Relaxed crystal structures

TaTe4I (P-1), relaxed in r2SCAN+D4:
{"group": "P-1", "cell": {"a": 6.748, "b": 7.974, "c": 8.659, "alpha": 112.83, "beta": 102.47, "gamma": 100.97}, "sites": [["Ta", "2i", 0.2495, 0.0011, 0.4991], ["Te", "2i", 0.03, 0.8763, 0.7027], ["Te", "2i", 0.1198, 0.3269, 0.6711], ["Te", "2i", 0.384, 0.8564, 0.1944], ["Te", "2i", 0.4622, 0.7506, 0.5746], ["I", "2i", 0.2485, 0.4004, 0.0718]]}

GeTe3I2 (P-3m1), relaxed in r2SCAN+D4:
{"group": "P-3m1", "cell": {"a": 4.218, "c": 13.885}, "sites": [["Ge", "1a", 0, 0, 0], ["I", "2d", "1/3", "2/3", 0.1264], ["Te", "1b", 0, 0, 0.5], ["Te", "2d", "1/3", "2/3", 0.6297]]}

Ge2Te3I4 (P-3m1), relaxed in r2SCAN+D4:
{"group": "P-3m1", "cell": {"a": 4.224, "c": 20.868}, "sites": [["Te", "1a", 0, 0, 0], ["Te", "2d", "1/3", "2/3", 0.0862], ["I", "2d", "1/3", "2/3", 0.7517], ["Ge", "2c", 0, 0, 0.3323], ["I", "2d", "1/3", "2/3", 0.4162]]}

Ge2Te3Br4 (P-3m1), relaxed in r2SCAN+D4:
{"group": "P-3m1", "cell": {"a": 4.097, "c": 19.706}, "sites": [["Te", "1a", 0, 0, 0], ["Te", "2d", "1/3", "2/3", 0.0941], ["Br", "2d", "1/3", "2/3", 0.739], ["Ge", "2c", 0, 0, 0.3407], ["Br", "2d", "1/3", "2/3", 0.4201]]}

GeAsTe4I3 (P3m1), relaxed in r2SCAN+D4:
{"group": "P3m1", "cell": {"a": 4.162, "c": 20.566}, "sites": [["Te", "1a", 0, 0, 0], ["Te", "1b", "1/3", "2/3", 0.0893], ["Te", "1c", "2/3", "1/3", 0.2406], ["As", "1a", 0, 0, 0.3135], ["I", "1b", "1/3", "2/3", 0.4053], ["I", "1c", "2/3", "1/3", 0.5732], ["Ge", "1a", 0, 0, 0.6591], ["I", "1b", "1/3", "2/3", 0.7462], ["Te", "1c", "2/3", "1/3", 0.9113]]}

Ge2Te3I4 (R-3m), relaxed in r2SCAN+D4:
{"group": "R-3m", "cell": {"a": 4.225, "c": 62.701}, "sites": [["Te", "3a", 0, 0, 0], ["Te", "6c", 0, 0, 0.3047], ["I", "6c", 0, 0, 0.4159], ["Ge", "6c", 0, 0, 0.1105], ["I", "6c", 0, 0, 0.1948]]}

NbTe4I (P-1), relaxed in r2SCAN+D4:
{"group": "P-1", "cell": {"a": 6.737, "b": 7.952, "c": 8.683, "alpha": 112.55, "beta": 102.44, "gamma": 100.98}, "sites": [["Nb", "2i", 0.2496, 0.0012, 0.4989], ["Te", "2i", 0.0281, 0.8704, 0.6994], ["Te", "2i", 0.1201, 0.3275, 0.6721], ["Te", "2i", 0.3842, 0.8569, 0.195], ["Te", "2i", 0.4628, 0.7507, 0.5774], ["I", "2i", 0.2481, 0.3992, 0.0709]]}

Ge2Te3I4 (P-3m1), relaxed in r2SCAN+D4:
{"group": "P-3m1", "cell": {"a": 4.229, "c": 41.393}, "sites": [["Te", "2d", "1/3", "2/3", 0.9647], ["Te", "2c", 0, 0, 0.0791], ["Te", "2d", "1/3", "2/3", 0.1227], ["I", "2d", "1/3", "2/3", 0.7958], ["Ge", "2c", 0, 0, 0.2465], ["I", "2d", "1/3", "2/3", 0.2887], ["I", "2d", "1/3", "2/3", 0.6267], ["Ge", "2c", 0, 0, 0.4155], ["I", "2d", "1/3", "2/3", 0.4578]]}

Ge2Te3I4 (C2/m), relaxed in r2SCAN+D4:
{"group": "C2/m", "cell": {"a": 22.307, "b": 4.235, "c": 7.029, "beta": 90.17}, "sites": [["Te", "2a", 0, 0, 0], ["Ge", "4i", 0.3395, 0, 0.0473], ["Te", "4i", 0.4445, 0, 0.255], ["I", "4i", 0.1063, 0, 0.254], ["I", "4i", 0.7869, 0, 0.2761]]}
